Relaxed structures: Pnma SrTa2O6(101) on R-3m Ba3Nb2O8(01-12)

1 cell of SrTa2O6(101) on 2 of Ba3Nb2O8(01-12), with [010] along [01-1-1]; the film is strained by +3.9% and −2.7% in the plane and +0.2% along its normal. The learned potential PET-MAD placed the film on the substrate, for up to three pairs of terminations. DFT then relaxed up to 6 Å on each side of the interface, with the rest of the substrate held and the rest of the film rigid, and the same atoms of each slab alone.

The interface (24 Ba, 16 Nb, 160 O, 16 Sr and 32 Ta atoms), relaxed in r2SCAN+rVV10:
248
Lattice="0 7.9162 0 -12.0121 0 0 0 0 53.76" pbc="T T F"
O -6.554 5.894 7.346
O -0.548 5.894 7.346
Ba -8.877 4.947 7.922
Ba -2.871 4.947 7.922
O -6.55 0.85 8.314
O -0.544 0.85 8.314
Nb -6.055 7.051 8.68
Nb -0.049 7.051 8.68
O -10.221 6.821 9.148
O -4.215 6.821 9.148
O -10.353 3.398 9.511
O -4.347 3.398 9.511
O -7.542 3.591 9.643
O -1.536 3.591 9.643
Ba -8.752 1.135 9.79
Ba -2.746 1.135 9.79
O -7.221 6.671 10.091
O -1.215 6.671 10.091
Nb -11.928 3.256 10.495
Nb -5.923 3.256 10.495
O -6.07 1.651 11.393
O -0.064 1.651 11.393
Ba -8.991 5.156 11.538
Ba -2.985 5.156 11.538
O -11.775 4.549 11.811
O -5.769 4.549 11.811
O -9.079 7.822 12.147
O -3.073 7.822 12.147
Ba -6.01 7.215 12.503
Ba -0.004 7.215 12.503
O -8.968 2.883 12.703
O -2.962 2.883 12.703
Nb -9.009 1.216 13.468
Nb -3.003 1.216 13.468
O -10.517 5.683 14.18
O -7.501 5.683 14.18
O -4.511 5.683 14.18
O -1.495 5.683 14.18
Ba -6.006 3.359 14.352
Ba 0 3.359 14.352
O -10.517 1.036 14.525
O -7.501 1.036 14.525
O -4.511 1.036 14.525
O -1.495 1.036 14.525
Nb -9.009 5.503 15.237
Nb -3.003 5.503 15.237
O -9.009 3.849 16.043
O -3.003 3.849 16.043
Ba -6.006 7.45 16.217
Ba 0 7.45 16.217
O -9.009 6.827 16.528
O -3.003 6.827 16.528
O -6.006 2.17 16.852
O 0 2.17 16.852
Ba -9.009 1.547 17.164
Ba -3.003 1.547 17.164
O -6.006 5.148 17.338
O 0 5.148 17.338
Nb -6.006 3.494 18.144
Nb 0 3.494 18.144
O -10.504 0.045 18.856
O -7.514 0.045 18.856
O -4.498 0.045 18.856
O -1.508 0.045 18.856
Ba -9.009 5.638 19.028
Ba -3.003 5.638 19.028
O -10.504 3.314 19.201
O -7.514 3.314 19.201
O -4.498 3.314 19.201
O -1.508 3.314 19.201
Nb -6.006 7.781 19.913
Nb 0 7.781 19.913
O -11.977 6.058 20.548
Ba -9.06 1.786 20.724
O -5.91 6.155 20.786
Ba -2.998 1.708 20.96
O -5.788 1.232 21.125
O -0.084 1.15 21.275
O -9.248 4.431 21.54
O -8.614 7.332 21.653
Ba -5.913 3.827 22.007
Ba -11.955 3.88 21.967
O -2.684 4.288 22.053
O -2.998 7.288 22.204
Nb -9.096 5.872 22.666
O -7.659 2.152 22.877
Nb -3 5.742 23.199
Ba -6.191 7.765 23.301
O -4.587 1.909 23.737
O -10.664 5.973 23.656
O -10.532 2.308 23.761
O -7.691 5.558 23.822
O -4.731 5.517 23.85
Nb -8.775 2.103 24.322
Ba -0.108 0.201 24.439
O -1.764 5.893 24.574
O -8.399 0.453 25.08
O -2.085 1.643 25.136
Nb -3.852 1.708 25.383
O -8.072 3.294 25.551
Ba -6.183 5.23 26.027
O -4.656 0.147 26.21
Ba -9.712 5.436 26.151
O -4.479 3.227 26.346
O -11.607 7.132 27.006
O -11.607 3.952 27.142
Sr -1.58 5.482 27.132
Sr -7.325 1.511 27.182
O -4.219 5.556 27.795
O -8.944 7.374 28.023
O -8.952 3.694 28.097
O -2.455 3.433 28.325
Ta -4.433 7.41 28.267
O -2.465 7.673 28.254
Ta -4.43 3.437 28.405
O -6.341 3.79 28.391
O -6.363 7.284 28.361
O -10.743 1.55 28.523
O -4.696 1.574 28.556
Ta -10.782 3.438 28.704
Ta -10.787 7.449 28.667
O -10.823 5.562 29.15
O -7.659 1.573 29.494
Ta -7.828 3.623 29.802
Ta -7.826 7.535 29.789
O -1.868 5.559 29.958
O -0.166 3.264 30.147
O -7.857 5.545 30.098
O -0.189 7.829 30.061
Ta -1.992 3.698 30.223
O -4.142 7.29 30.156
Ta -2.049 7.689 30.194
O -4.122 3.792 30.253
O -2.392 1.602 30.519
O -9.564 3.369 30.544
O -9.577 7.696 30.499
Sr -4.831 1.567 31.422
O -6.793 3.263 31.391
O -6.809 7.811 31.398
Sr -10.15 5.528 31.712
Sr -10.904 1.558 31.767
Sr -4.261 5.544 32.137
O -2.214 7.2 32.125
O -2.236 3.903 32.175
O -11.455 3.773 33.047
O -6.657 5.529 32.952
O -11.449 7.288 33.041
O -4.95 3.331 33.3
Ta -7.009 3.424 33.347
Ta -6.977 7.336 33.312
O -4.955 7.752 33.294
O -1.102 1.577 33.396
O -8.852 3.928 33.46
O -8.863 7.156 33.469
O -7.203 1.58 33.627
Ta -1.234 3.423 33.741
Ta -1.235 7.339 33.777
O -1.344 5.526 34.247
O -10.188 1.578 34.311
Ta -10.299 3.554 34.765
Ta -10.3 7.552 34.774
O -4.316 5.537 34.898
O -2.663 7.895 35.037
O -2.671 3.182 35.077
O -10.419 5.539 35.102
Ta -4.513 3.695 35.188
O -6.572 3.783 35.236
O -6.571 7.282 35.234
Ta -4.546 7.697 35.216
O -0.077 3.329 35.485
O -0.085 7.725 35.483
O -4.87 1.585 35.582
Sr -7.29 1.574 36.396
O -9.321 3.221 36.381
O -9.344 7.873 36.4
Sr -1.429 1.55 36.787
Sr -0.546 5.52 36.763
Sr -6.718 5.536 37.135
O -4.656 7.152 37.13
O -4.678 3.907 37.159
O -9.133 5.529 37.958
O -1.914 7.288 38.047
O -1.92 3.773 38.053
O -7.426 3.331 38.306
Ta -9.454 7.336 38.318
O -7.431 7.752 38.3
O -3.579 1.577 38.402
Ta -9.486 3.424 38.353
O -11.329 3.928 38.465
O -11.34 7.156 38.475
O -9.68 1.58 38.633
Ta -3.71 3.423 38.747
Ta -3.712 7.339 38.783
O -0.653 1.578 39.317
O -3.821 5.526 39.253
Ta -0.763 3.554 39.771
Ta -0.764 7.552 39.78
O -6.793 5.537 39.904
O -5.139 7.895 40.043
O -5.148 3.182 40.083
O -0.884 5.539 40.108
Ta -6.989 3.695 40.194
O -9.049 3.783 40.241
O -9.047 7.282 40.24
Ta -7.022 7.697 40.222
O -2.553 3.329 40.491
O -2.562 7.725 40.489
O -7.346 1.585 40.588
Sr -9.772 1.589 41.349
O -11.754 3.262 41.378
O -11.766 7.814 41.395
Sr -3.898 1.542 41.836
Sr -3.157 5.489 41.819
Sr -9.155 5.555 42.032
O -7.177 7.168 42.117
O -7.18 3.863 42.151
O -4.477 3.678 43.002
O -11.547 5.523 43.018
O -4.459 7.306 42.983
O -9.797 3.422 43.286
Ta -0.014 3.484 43.329
Ta -12.007 7.344 43.312
O -9.79 7.783 43.273
O -1.815 3.898 43.435
O -1.818 7.117 43.443
O -6.194 1.524 43.456
O -0.082 1.577 43.523
Ta -6.188 3.396 43.773
Ta -6.173 7.396 43.769
O -6.339 5.507 44.152
O -3.09 1.541 44.315
Ta -3.222 3.499 44.892
Ta -3.221 7.545 44.897
Ta -9.524 3.666 45.09
O -3.414 5.497 45.052
Ta -9.519 7.708 45.089
O -7.679 3.351 45.168
O -11.519 3.639 45.216
O -11.504 7.375 45.19
O -7.664 7.663 45.157
O -9.432 5.557 45.325
O -5.057 3.349 45.49
O -5.051 7.63 45.489
O -9.802 1.589 45.725
Sr -0.558 1.544 46.148
O -2.261 3.22 46.377
Sr -5.52 5.484 46.387
O -2.252 7.778 46.384

The strained slab of Pnma SrTa2O6(101) alone (96 O, 16 Sr and 32 Ta atoms), relaxed in r2SCAN+rVV10:
144
Lattice="0 7.9162 0 -12.0121 0 0 0 0 33.6" pbc="T T F"
Sr -8.38 1.616 7.197
O -11.709 3.878 7.201
O -11.707 7.236 7.185
Sr -1.393 5.56 7.427
O -4.166 5.526 7.817
O -8.905 3.74 8.08
O -8.908 7.395 8.076
O -4.526 1.562 8.178
O -2.438 3.47 8.353
O -6.285 3.75 8.416
O -6.295 7.373 8.418
O -2.452 7.652 8.371
O -10.548 1.6 8.514
Ta -4.431 3.479 8.453
Ta -4.436 7.358 8.454
Ta -10.739 3.588 8.682
Ta -10.739 7.473 8.675
O -10.871 5.557 9.251
O -7.634 1.598 9.428
Ta -7.772 3.691 9.803
Ta -7.785 7.601 9.803
O -1.859 5.534 10.038
O -0.137 3.212 10.141
O -7.769 5.58 10.113
O -0.136 7.894 10.124
Ta -1.939 3.619 10.242
O -4.166 3.684 10.262
O -4.174 7.258 10.269
Ta -1.959 7.673 10.256
O -2.4 1.588 10.556
O -9.49 3.42 10.565
O -9.507 7.704 10.575
O -6.77 3.253 11.415
O -6.78 7.863 11.441
Sr -4.806 1.561 11.548
Sr -10.08 5.547 11.747
Sr -10.796 1.589 11.775
O -2.223 3.868 12.191
Sr -4.212 5.522 12.204
O -2.208 7.202 12.171
O -6.624 5.531 12.982
O -11.422 3.775 13.076
O -11.416 7.29 13.071
O -4.917 3.333 13.33
Ta -6.945 7.338 13.341
O -4.922 7.754 13.323
O -1.069 1.579 13.425
Ta -6.976 3.426 13.377
O -8.819 3.93 13.489
O -8.831 7.157 13.498
O -7.17 1.582 13.656
Ta -1.201 3.425 13.771
Ta -1.202 7.341 13.807
O -10.156 1.58 14.34
O -1.311 5.528 14.277
Ta -10.266 3.556 14.794
Ta -10.267 7.554 14.804
O -4.283 5.538 14.928
O -2.638 3.184 15.107
O -10.386 5.541 15.131
O -2.63 7.897 15.067
Ta -4.48 3.696 15.218
Ta -4.513 7.699 15.246
O -6.539 3.785 15.265
O -6.538 7.284 15.263
O -0.044 3.331 15.514
O -0.052 7.727 15.512
O -4.837 1.587 15.611
Sr -7.257 1.576 16.425
O -9.288 3.223 16.41
O -9.312 7.875 16.429
Sr -1.396 1.552 16.816
Sr -0.513 5.522 16.793
O -4.646 3.909 17.189
Sr -6.685 5.538 17.164
O -4.624 7.154 17.16
O -9.101 5.531 17.988
O -1.887 3.775 18.082
O -1.881 7.29 18.077
O -7.394 3.333 18.336
Ta -9.421 7.338 18.347
O -7.399 7.754 18.329
O -3.546 1.579 18.431
Ta -9.453 3.426 18.383
O -11.296 3.93 18.495
O -11.307 7.157 18.504
O -9.647 1.582 18.662
Ta -3.678 3.425 18.776
Ta -3.679 7.341 18.813
O -0.62 1.58 19.346
O -3.788 5.528 19.282
Ta -0.731 3.556 19.8
Ta -0.732 7.554 19.809
O -6.76 5.538 19.933
O -5.115 3.184 20.113
O -0.851 5.541 20.137
O -5.107 7.897 20.073
Ta -6.957 3.696 20.224
O -9.016 3.785 20.271
O -9.014 7.284 20.269
Ta -6.99 7.699 20.252
O -2.521 3.331 20.52
O -2.529 7.727 20.518
O -7.314 1.587 20.617
Sr -9.739 1.591 21.378
O -11.721 3.264 21.407
O -11.733 7.816 21.424
Sr -3.124 5.491 21.848
Sr -3.865 1.544 21.865
Sr -9.122 5.557 22.061
O -7.144 7.17 22.147
O -7.147 3.865 22.18
O -4.445 3.68 23.031
O -11.514 5.525 23.047
O -4.426 7.308 23.012
O -9.764 3.424 23.315
Ta -11.974 7.346 23.342
O -9.757 7.785 23.303
Ta -11.994 3.486 23.358
O -6.162 1.526 23.486
O -1.782 3.899 23.464
O -1.785 7.119 23.473
O -0.049 1.579 23.552
Ta -6.155 3.398 23.803
Ta -6.141 7.398 23.798
O -6.306 5.509 24.181
O -3.057 1.543 24.344
Ta -3.189 3.501 24.921
Ta -3.188 7.546 24.926
Ta -9.491 3.668 25.12
O -3.381 5.499 25.081
Ta -9.486 7.71 25.118
O -7.646 3.353 25.198
O -11.486 3.641 25.245
O -11.471 7.377 25.22
O -7.631 7.665 25.187
O -9.399 5.559 25.354
O -5.025 3.35 25.52
O -5.018 7.632 25.518
O -9.769 1.591 25.754
Sr -0.525 1.546 26.177
O -2.228 3.222 26.406
Sr -5.487 5.486 26.417
O -2.22 7.78 26.413
